Relaxed surfaces of PbTiInS4 (Pnma)

Miller indices refer to the conventional cell with roughly a = 11.5 Å, b = 3.7 Å, c = 13.5 Å. A slab's termination, or an adsorbate's site, needn't be the most stable one. Unless it was free, the lattice is the bulk crystal's, which may come from another functional.

A (100) slab (4 In, 4 Pb, 16 S and 4 Ti atoms), relaxed in r2SCAN:
28
Lattice="3.7181 0 0 0 13.5331 0 0 0 27.1998" pbc="T T F"
S 0.93 11.746 7.537
Pb 2.789 9.725 7.986
S 2.789 0.394 9.441
In 0.93 5 9.378
S 0.93 7.879 9.546
Ti 0.93 12.358 9.731
S 2.789 10.793 10.423
S 0.93 2.611 11.222
In 2.789 8.087 11.357
S 2.789 5.54 11.526
Ti 2.789 1.155 11.723
S 0.93 13.083 12.173
S 0.93 8.723 13.104
Pb 0.93 4.445 13.323
Pb 2.789 11.212 13.877
S 2.789 1.956 14.096
S 2.789 6.317 15.027
Ti 0.93 7.921 15.476
S 0.93 12.306 15.674
In 0.93 1.321 15.843
S 2.789 9.377 15.978
S 0.93 4.026 16.777
Ti 2.789 5.592 17.469
S 2.789 1.113 17.654
S 0.93 7.161 17.759
In 2.789 11.767 17.822
Pb 0.93 2.959 19.214
S 2.789 4.98 19.662

A (101) slab (8 In, 8 Pb, 32 S and 8 Ti atoms, net moment 6 μB), relaxed in r2SCAN with the first 28 atoms held:
56
Lattice="3.7181 0 0 0 17.9275 0 0 0 31.7715" pbc="T T F"
S 0.93 3.235 11.581
In 0.93 0.628 12.261
S 0.93 9.088 12.457
S 2.789 5.705 13.332
Pb 2.789 14.281 13.32
In 2.789 10.678 13.511
S 0.93 16.478 13.824
S 2.789 1.449 13.983
In 0.93 7.25 14.295
Pb 0.93 3.647 14.487
S 0.93 12.223 14.474
S 2.789 8.84 15.35
In 2.789 17.3 15.546
S 2.789 14.692 16.226
S 0.93 6.212 16.782
S 2.789 3.185 16.993
Ti 0.93 13.152 16.985
S 0.93 0.11 17.21
S 2.789 11.578 17.489
Pb 0.93 9.032 17.596
Ti 2.789 5.245 18.201
Ti 0.93 2.467 18.481
Pb 2.789 16.607 19.087
S 0.93 14.061 19.194
S 2.789 7.601 19.472
S 0.93 4.527 19.689
Ti 2.789 12.487 19.697
S 2.789 1.5 19.9
S 2.789 6.985 7.489
S 0.93 16.708 7.959
S 2.789 13.607 8.152
Ti 0.93 5.74 8.288
S 0.93 10.73 8.286
S 2.789 3.962 8.53
Pb 0.93 1.614 8.938
Ti 2.789 15.676 9.13
Ti 0.93 12.667 9.58
Pb 2.789 9.346 9.717
S 0.93 6.392 10.461
S 2.789 0.052 10.561
S 0.93 14.922 10.683
Ti 2.789 4.815 10.869
S 2.789 11.949 11.095
S 0.93 10.904 20.402
In 0.93 7.917 21.268
S 0.93 16.878 21.295
Pb 2.789 3.772 21.964
S 2.789 13.373 22.219
In 2.789 0.292 22.73
S 0.93 5.919 22.872
S 2.789 8.979 22.871
Pb 0.93 11.161 23.033
In 0.93 15.071 23.018
S 0.93 1.897 23.419
S 2.789 16.21 24.362
In 2.789 6.853 24.773

A (201) slab (8 In, 8 Pb, 32 S and 8 Ti atoms, net moment 1.7 μB), relaxed in r2SCAN with the first 28 atoms held:
56
Lattice="3.7181 0 0 0 29.5098 0 0 0 28.2806" pbc="T T F"
Ti 2.789 28.534 11.673
S 2.789 13.771 11.9
Pb 0.93 2.818 12.234
S 2.789 24.451 12.166
S 2.789 8.629 12.63
S 2.789 18.025 12.559
S 0.93 21.514 12.742
In 2.789 11.32 12.766
S 2.789 5.279 12.898
Ti 0.93 6.931 12.891
S 0.93 27.402 12.876
Pb 0.93 15.715 13.042
S 2.789 0.889 13.594
In 0.93 19.209 13.943
In 2.789 22.714 14.226
S 0.93 11.523 14.575
Pb 2.789 26.207 15.127
Ti 2.789 5.481 15.277
S 0.93 7.134 15.271
S 2.789 14.521 15.293
In 0.93 1.093 15.403
S 2.789 20.408 15.427
S 0.93 3.784 15.538
S 0.93 23.897 15.609
Pb 2.789 9.594 15.934
S 0.93 17.471 16.002
S 0.93 28.151 16.269
Ti 0.93 13.388 16.496
S 0.93 5.066 7.284
In 0.93 2.124 8.152
In 2.789 5.338 8.875
S 0.93 24.106 9.239
In 0.93 13.538 9.772
Pb 2.789 8.968 9.925
S 2.789 26.937 9.969
S 2.789 3.164 10.084
S 0.93 6.799 10.366
Pb 2.789 22.411 10.448
S 0.93 0.284 10.752
S 0.93 10.991 10.865
Ti 0.93 25.63 10.944
S 2.789 1.515 17.223
Ti 2.789 16.324 17.202
S 2.789 12.022 17.397
S 2.789 5.792 17.671
Pb 0.93 19.527 17.862
S 2.789 25.604 17.958
Pb 0.93 3.868 18.212
S 0.93 14.946 18.183
S 2.789 22.332 18.162
Ti 0.93 24.135 18.173
In 2.789 28.55 18.328
S 2.789 17.76 18.96
Ti 2.789 22.353 20.411
S 0.93 24.094 20.516
S 0.93 20.971 20.918
